Relaxed structures from a DFT study of interstitial F in amorphous InGaZnO4 (cooled at 3 K/ps)

They can include metastable forms and reference structures, such as a clean host or a free molecule. Learned potentials proposed many of the starting structures, and made any amorphous part.

A periodic cell (FGa24In24O96Zn24, charge -1), relaxed in r2SCAN:
169
Lattice="12.8984 0 0 0 12.8984 0 0 0 12.8984" pbc="T T T"
Zn 5.83 8.305 0.1
O 9.693 11.978 0.086
O 1.487 2.979 0.22
O 11.379 1.361 0.348
Zn 3.314 6.626 0.262
Ga 7.85 12.22 0.285
O 4.648 2.292 0.353
O 7.712 4.269 0.386
Zn 8.013 6.293 0.397
O 12.639 7.127 0.419
O 11.539 4.078 0.523
O 5.81 12.24 0.558
Ga 10.895 7.687 0.834
O 7.814 1.062 0.996
O 9.712 6.382 1.153
O 4.872 9.539 1.19
Zn 5.849 4.785 1.268
Ga 0.861 12.166 1.304
O 7.66 10.674 1.424
In 12.784 2.423 1.488
O 6.441 6.833 1.468
Zn 10.596 0.024 1.596
In 3.123 3.134 1.626
O 3.937 5.109 1.571
O 2.625 7.677 1.728
O 12.046 11.602 1.718
In 5.781 1.14 1.79
In 8.421 2.817 1.89
O 0.978 5.18 1.88
Zn 3.097 9.531 2.034
O 2.338 11.334 1.97
Zn 10.823 5.012 2.136
Ga 5.922 10.686 2.107
O 10.708 8.909 2.212
O 0.905 0.823 2.348
In 0.654 7.265 2.423
Zn 9.004 9.832 2.383
O 6.462 3.166 2.601
O 3.979 1.531 2.855
Zn 3.339 12.553 3.042
O 10.091 1.27 3.089
Zn 3.408 6.375 3.06
O 11.672 6.502 3.149
O 5.303 12.124 3.103
O 12.174 3.468 3.18
O 9.511 3.957 3.19
O 0.525 9.147 3.345
In 6.712 7.569 3.398
In 11.752 10.392 3.362
O 2.09 3.259 3.482
Ga 0.8 4.545 3.678
O 6.215 9.581 3.745
O 8.715 8.374 3.79
O 9.772 11.179 3.771
O 7.145 0.986 3.88
Ga 10.457 7.582 3.994
O 3.346 9.77 4.024
O 1.683 6.257 4.12
Zn 8.893 0.085 4.197
Zn 0.704 0.399 4.201
Ga 10.97 2.529 4.211
O 4.766 6.97 4.242
O 7.116 5.778 4.381
Ga 6.352 2.638 4.482
In 3.361 2.283 4.823
O 4.874 3.795 4.766
Ga 6.05 12.565 4.785
O 2.561 0.16 4.897
In 1.533 10.037 4.905
O 12.798 11.548 4.857
In 8.781 4.815 5.044
Ga 4.859 9.704 5.016
Ga 5.426 5.505 5.133
O 12.298 1.438 5.234
O 11.092 8.977 5.181
O 10.074 6.415 5.442
In 8.96 9.935 5.365
O 7.6 11.66 5.411
O 5.256 1.264 5.63
O 0.336 4.558 5.568
O 10.432 3.533 5.707
O 7.512 3.256 5.806
O 4.887 11.45 5.757
Ga 1.326 6.282 5.947
O 9.553 0.645 6.071
F 1.7 8.308 6.125
In 11.43 12.549 6.19
Zn 11.488 5.216 6.324
Zn 0.504 2.737 6.363
Ga 3.328 12.202 6.389
O 2.42 2.708 6.621
O 7.93 8.658 6.636
O 5.048 8.88 6.646
Zn 9.182 2.401 6.711
O 2.868 5.937 6.839
O 12.661 6.81 6.786
Ga 11.873 8.457 6.811
O 2.186 10.815 6.758
O 5.545 5.672 6.945
O 10.046 10.988 6.987
Zn 9.02 7.173 7.051
In 8.213 12.289 7.311
O 8.544 5.384 7.419
Ga 5.231 1.315 7.539
In 4.277 7.221 7.698
In 6.789 4.213 7.767
Ga 6.55 9.136 7.752
O 3.766 0.249 7.884
In 3.267 4.124 7.917
O 12.722 9.662 7.961
O 6.842 0.749 8.149
O 12.459 2.534 8.072
O 5.066 3.055 8.088
O 10.543 8.027 8.057
O 12.14 12.476 8.115
Ga 1.65 9.882 8.259
O 8.546 2.899 8.418
O 7.08 10.742 8.44
O 11.294 5.058 8.51
O 1.435 4.72 8.822
O 2.66 8.358 8.927
In 11.018 10.812 8.909
O 5.889 7.909 8.957
Ga 12.514 1.028 9.142
Ga 12.71 4.003 9.128
Ga 11.307 6.827 9.241
In 9.253 4.699 9.35
O 9.076 12.532 9.282
O 3.946 5.758 9.444
Zn 2.852 12.852 9.585
O 2.221 10.948 9.686
In 8.063 1.424 9.843
In 1.887 6.512 9.756
O 7.16 4.943 9.896
O 1.258 0.993 9.956
Ga 7.996 11.126 9.978
O 12.841 7.174 10.144
O 9.87 6.454 10.339
O 9.333 9.922 10.292
O 11.255 1.26 10.469
In 5.906 6.59 10.562
O 3.347 2.903 10.659
In 3.391 9.27 10.849
O 11.873 11.113 10.812
O 4.27 0.192 10.962
O 6.474 2.224 10.992
O 9.022 3.21 11.01
O 12.7 3.769 10.964
Zn 9.094 8.079 11.028
O 5.162 10.181 11.108
Zn 3.759 4.672 11.187
Zn 0.948 11.043 11.214
Zn 1.559 2.323 11.283
O 7.259 12.121 11.328
Ga 4.686 1.919 11.453
Ga 7.111 3.888 11.535
Zn 12.811 8.311 11.738
Ga 5.377 11.839 11.704
Zn 11.88 0.016 11.825
In 10.906 2.868 11.801
O 2.15 5.76 11.768
O 4.372 7.576 11.792
O 1.545 9.287 11.823
O 7.391 7.561 11.853
O 5.517 4.932 11.972
Zn 10.397 10.516 12.019
O 10.767 8.641 12.15
O 0.817 12.524 12.424
In 0.424 5.051 12.759

A periodic cell (FGa24In24O96Zn24, charge -1), relaxed in HSE06:
169
Lattice="12.8984 0 0 0 12.8984 0 0 0 12.8984" pbc="T T T"
Zn 5.811 8.333 0.074
O 9.69 11.966 0.113
O 1.491 2.979 0.237
O 11.383 1.372 0.343
Zn 3.279 6.639 0.25
Ga 7.853 12.215 0.309
O 4.662 2.285 0.363
O 7.688 4.287 0.359
Zn 8.007 6.321 0.385
O 12.632 7.127 0.426
O 11.554 4.073 0.501
O 5.805 12.246 0.583
Ga 10.896 7.703 0.841
O 7.815 1.062 1.022
O 9.715 6.393 1.112
Zn 5.822 4.822 1.214
O 4.873 9.545 1.212
Ga 0.859 12.162 1.328
In 12.784 2.42 1.48
O 3.915 5.102 1.546
O 6.441 6.854 1.461
O 7.654 10.684 1.454
Zn 10.611 0.033 1.597
In 3.133 3.124 1.617
O 2.6 7.678 1.731
O 12.05 11.6 1.747
In 5.781 1.135 1.8
In 8.373 2.855 1.843
O 0.954 5.194 1.884
O 2.323 11.33 2.009
Zn 10.818 5.019 2.1
Zn 3.102 9.526 2.056
Ga 5.921 10.689 2.126
O 10.695 8.917 2.221
O 0.884 0.824 2.356
In 0.636 7.266 2.432
Zn 8.993 9.844 2.423
O 6.448 3.151 2.601
O 3.978 1.526 2.847
Zn 3.387 6.364 3.046
O 10.143 1.227 3.138
O 9.488 3.962 3.115
O 11.645 6.517 3.127
O 5.308 12.122 3.126
Zn 3.349 12.548 3.059
O 12.182 3.447 3.174
In 6.7 7.571 3.392
O 0.503 9.139 3.368
In 11.743 10.387 3.372
O 2.115 3.275 3.468
Ga 0.802 4.533 3.668
O 8.703 8.377 3.808
O 6.198 9.569 3.755
O 9.775 11.162 3.813
O 7.151 0.977 3.903
Ga 10.442 7.587 3.996
O 1.666 6.251 4.118
O 3.337 9.762 4.051
Zn 8.905 0.089 4.224
Zn 0.703 0.379 4.207
Ga 11.022 2.48 4.222
O 4.768 6.939 4.212
O 7.127 5.8 4.388
Ga 6.356 2.627 4.479
In 3.371 2.288 4.804
O 4.886 3.787 4.761
Ga 6.059 12.564 4.803
O 2.563 0.169 4.905
In 1.524 10.041 4.904
O 12.784 11.537 4.872
In 8.79 4.795 4.964
Ga 4.856 9.715 5.029
Ga 5.437 5.495 5.115
O 11.079 8.961 5.199
O 12.322 1.424 5.265
O 10.059 6.387 5.417
In 8.972 9.938 5.397
O 7.602 11.656 5.443
O 5.253 1.267 5.625
O 0.335 4.546 5.556
O 10.421 3.522 5.659
O 7.518 3.281 5.78
O 4.882 11.455 5.765
Ga 1.312 6.272 5.939
O 9.561 0.639 6.106
F 1.64 8.321 6.121
In 11.43 12.546 6.209
Zn 11.476 5.2 6.305
Zn 0.535 2.738 6.375
Ga 3.325 12.207 6.393
O 2.454 2.736 6.596
Zn 9.169 2.415 6.69
O 7.944 8.672 6.66
O 5.059 8.879 6.65
O 2.848 5.973 6.85
O 12.65 6.788 6.776
Ga 11.882 8.44 6.814
O 2.185 10.815 6.754
O 5.516 5.662 6.929
Zn 9.024 7.164 7.027
O 10.049 10.997 7.019
In 8.211 12.292 7.332
O 8.539 5.39 7.434
Ga 5.221 1.335 7.528
In 6.793 4.236 7.745
In 4.284 7.228 7.695
Ga 6.557 9.143 7.762
O 3.763 0.263 7.879
In 3.287 4.157 7.877
O 10.554 8.002 8.046
O 12.725 9.649 7.966
O 6.832 0.764 8.126
O 12.5 2.525 8.083
O 5.074 3.077 8.069
O 12.142 12.474 8.122
Ga 1.653 9.882 8.256
O 8.532 2.923 8.4
O 11.297 5.034 8.521
O 7.089 10.741 8.463
O 1.455 4.705 8.819
O 5.889 7.903 8.95
O 2.656 8.354 8.925
In 11.05 10.795 8.908
Ga 12.54 1.02 9.146
Ga 12.726 3.999 9.13
Ga 11.309 6.806 9.229
In 9.244 4.712 9.345
O 9.032 12.582 9.305
O 3.94 5.768 9.427
Zn 2.875 12.843 9.596
In 1.884 6.503 9.735
O 2.226 10.94 9.682
In 8.04 1.467 9.805
O 7.155 4.953 9.89
O 1.27 0.972 9.977
Ga 8.013 11.142 9.991
O 12.845 7.159 10.122
O 9.871 6.458 10.324
O 9.362 9.944 10.27
O 11.292 1.267 10.471
In 5.907 6.602 10.56
O 3.365 2.891 10.688
In 3.371 9.255 10.84
O 11.881 11.124 10.805
O 4.298 0.182 10.975
O 6.485 2.228 10.995
O 9.043 3.227 10.991
O 12.72 3.763 10.962
Zn 9.111 8.09 11.02
Zn 3.752 4.677 11.157
O 5.116 10.165 11.161
Zn 0.952 11.034 11.217
Zn 1.568 2.34 11.277
O 7.252 12.046 11.377
Ga 4.7 1.907 11.47
Ga 7.104 3.903 11.512
Zn 12.807 8.28 11.73
Ga 5.375 11.818 11.737
Zn 11.914 0.029 11.827
In 10.92 2.867 11.784
O 2.133 5.76 11.753
O 4.362 7.569 11.782
O 7.388 7.578 11.831
O 1.536 9.269 11.801
O 5.51 4.942 11.947
Zn 10.408 10.532 12.009
O 10.766 8.651 12.158
O 0.825 12.496 12.449
In 0.43 5.048 12.768
